Relaxed structures: Pnma SrRuO3(101) on R-3m Ba2NF(10-14)

1 cell of SrRuO3(101) on 2 of Ba2NF(10-14), with [010] along [1-210]; the film is strained by +2.1% and +1.3% in the plane and −1.9% along its normal. The learned potential PET-MAD placed the film on the substrate, for up to three pairs of terminations. DFT then relaxed up to 6 Å on each side of the interface, with the rest of the substrate held and the rest of the film rigid, and the same atoms of each slab alone.

The interface (32 Ba, 16 F, 16 N, 36 O, 12 Ru and 12 Sr atoms), relaxed in r2SCAN+rVV10:
124
Lattice="7.9535 0 0 0 8.0153 0 0 0 44.8" pbc="T T F"
Ba 0.005 0.511 6.579
Ba 3.982 0.511 6.579
Ba 3.97 4.147 6.805
Ba 7.947 4.147 6.805
F 2.002 6.34 6.767
F 5.978 6.34 6.767
N 1.993 2.205 6.927
N 5.97 2.205 6.927
F 0.005 0.23 9.374
F 3.982 0.23 9.374
Ba 1.984 2.364 9.469
Ba 5.961 2.364 9.469
N 0 4.272 9.489
N 3.976 4.272 9.489
Ba 1.987 6.12 9.593
Ba 5.963 6.12 9.593
Ba 0 4.276 12.292
Ba 3.977 4.276 12.292
F 1.988 2.158 12.373
F 5.965 2.158 12.373
N 1.988 6.165 12.373
N 5.965 6.165 12.373
Ba 0 0.039 12.453
Ba 3.977 0.039 12.453
Ba 1.988 6.249 15.115
Ba 5.965 6.249 15.115
N 0 0.123 15.195
N 3.977 0.123 15.195
F 0 4.131 15.195
F 3.977 4.131 15.195
Ba 1.988 2.012 15.276
Ba 5.965 2.012 15.276
Ba 0 0.207 17.938
Ba 3.977 0.207 17.938
N 1.988 2.096 18.018
N 5.965 2.096 18.018
F 1.988 6.104 18.018
F 5.965 6.104 18.018
Ba 0 3.985 18.099
Ba 3.977 3.985 18.099
F 0 0.061 20.841
F 3.977 0.061 20.841
Ba 1.988 2.18 20.761
Ba 5.965 2.18 20.761
N 0 4.069 20.841
N 3.977 4.069 20.841
Ba 1.988 5.958 20.921
Ba 5.965 5.958 20.921
Ba 0 4.137 23.547
Ba 3.977 4.137 23.547
N 5.967 6.032 23.588
N 1.99 6.068 23.595
F 1.99 1.994 23.791
F 5.967 2.018 23.782
Ba -0.001 7.87 23.771
Ba 3.978 7.87 23.771
F 0.07 3.796 26.286
F 3.908 3.796 26.286
N 4.008 7.979 26.473
N 7.923 7.979 26.474
Ba 1.989 5.895 26.554
Ba 5.965 5.913 26.554
Ba 1.989 1.878 26.697
Ba 5.966 1.874 26.668
O 5.965 3.898 28.257
O 0.047 5.87 28.323
O 3.93 5.871 28.324
Ru 3.987 7.873 28.356
Ru 7.943 7.873 28.356
O 1.989 7.932 28.472
O 1.989 3.809 28.6
Ru 3.997 3.875 28.571
Ru 7.934 3.875 28.571
O 5.965 7.84 28.641
O 4.035 1.845 28.697
O 7.896 1.845 28.697
Sr 1.989 1.671 30.431
Sr 1.989 5.858 30.4
Sr 5.965 1.917 30.521
O 4.311 4.112 30.479
O 7.62 4.112 30.479
Sr 5.965 5.998 30.498
O 0.18 7.629 30.476
O 3.797 7.629 30.476
O 1.989 3.988 32.132
O 0.152 1.824 32.187
O 3.825 1.824 32.187
O 5.965 7.988 32.196
Ru 3.979 3.821 32.408
Ru 7.952 3.821 32.407
Ru 3.986 7.832 32.404
Ru 7.945 7.832 32.404
O 4.125 5.837 32.641
O 7.806 5.837 32.642
O 1.988 7.705 32.624
O 5.965 3.641 32.663
Sr 1.988 1.742 34.254
Sr 1.988 5.723 34.279
O 4.205 0.047 34.353
O 7.725 0.047 34.353
O 0.228 3.588 34.352
O 3.749 3.588 34.352
Sr 5.965 5.927 34.426
Sr 5.965 1.893 34.451
O 1.988 0.038 36.079
O 5.965 4.016 36.05
O 0.228 5.813 36.053
O 3.749 5.813 36.053
Ru 0 3.808 36.277
Ru 3.977 3.808 36.277
Ru 0 7.816 36.277
Ru 3.977 7.816 36.277
O 4.205 1.803 36.502
O 7.725 1.803 36.502
O 1.988 3.6 36.504
O 5.965 7.578 36.476
Sr 1.988 1.689 38.129
Sr 1.988 5.723 38.103
O 4.205 4.029 38.203
O 7.725 4.029 38.203
O 0.228 7.569 38.201
O 3.749 7.569 38.201
Sr 5.965 1.893 38.275
Sr 5.965 5.874 38.3

The strained slab of Pnma SrRuO3(101) alone (36 O, 12 Ru and 12 Sr atoms), relaxed in r2SCAN+rVV10:
60
Lattice="7.9535 0 0 0 8.0153 0 0 0 23.04" pbc="T T F"
O 5.965 3.804 6.56
O 0.033 5.801 6.591
O 3.943 5.802 6.591
O 1.988 7.876 6.579
Ru 4.014 3.826 6.825
Ru 7.916 3.826 6.825
Ru 0.023 7.772 6.829
Ru 3.953 7.772 6.828
O 4.012 1.793 6.976
O 7.918 1.793 6.976
O 1.988 3.74 6.954
O 5.965 7.806 6.978
Sr 1.988 1.708 8.475
Sr 5.965 1.88 8.548
Sr 1.988 5.711 8.472
Sr 5.965 5.898 8.574
O 4.287 4.08 8.712
O 7.641 4.078 8.712
O 0.298 7.497 8.713
O 3.678 7.498 8.713
O 5.965 7.931 10.349
O 0.149 1.775 10.379
O 3.827 1.775 10.379
O 1.988 3.929 10.382
Ru 3.978 3.764 10.618
Ru 7.952 3.764 10.618
Ru 3.99 7.796 10.619
Ru 7.941 7.796 10.619
O 5.965 3.613 10.868
O 4.121 5.786 10.867
O 7.809 5.786 10.867
O 1.988 7.673 10.891
Sr 1.988 1.69 12.448
O 0.228 3.536 12.546
O 3.748 3.536 12.546
Sr 1.988 5.671 12.473
O 4.205 8.011 12.547
O 7.725 8.011 12.547
Sr 5.965 1.841 12.645
Sr 5.965 5.876 12.62
O 5.965 3.965 14.244
O 0.228 5.761 14.247
O 3.748 5.761 14.247
O 1.988 8.001 14.273
Ru 0 3.756 14.471
Ru 3.977 3.756 14.471
Ru 0 7.764 14.471
Ru 3.977 7.764 14.471
O 4.205 1.752 14.695
O 7.725 1.752 14.695
O 1.988 3.548 14.698
O 5.965 7.527 14.67
Sr 1.988 1.637 16.322
Sr 1.988 5.671 16.297
O 4.205 3.977 16.396
O 7.725 3.977 16.396
O 0.228 7.517 16.395
O 3.748 7.517 16.395
Sr 5.965 1.841 16.469
Sr 5.965 5.823 16.494
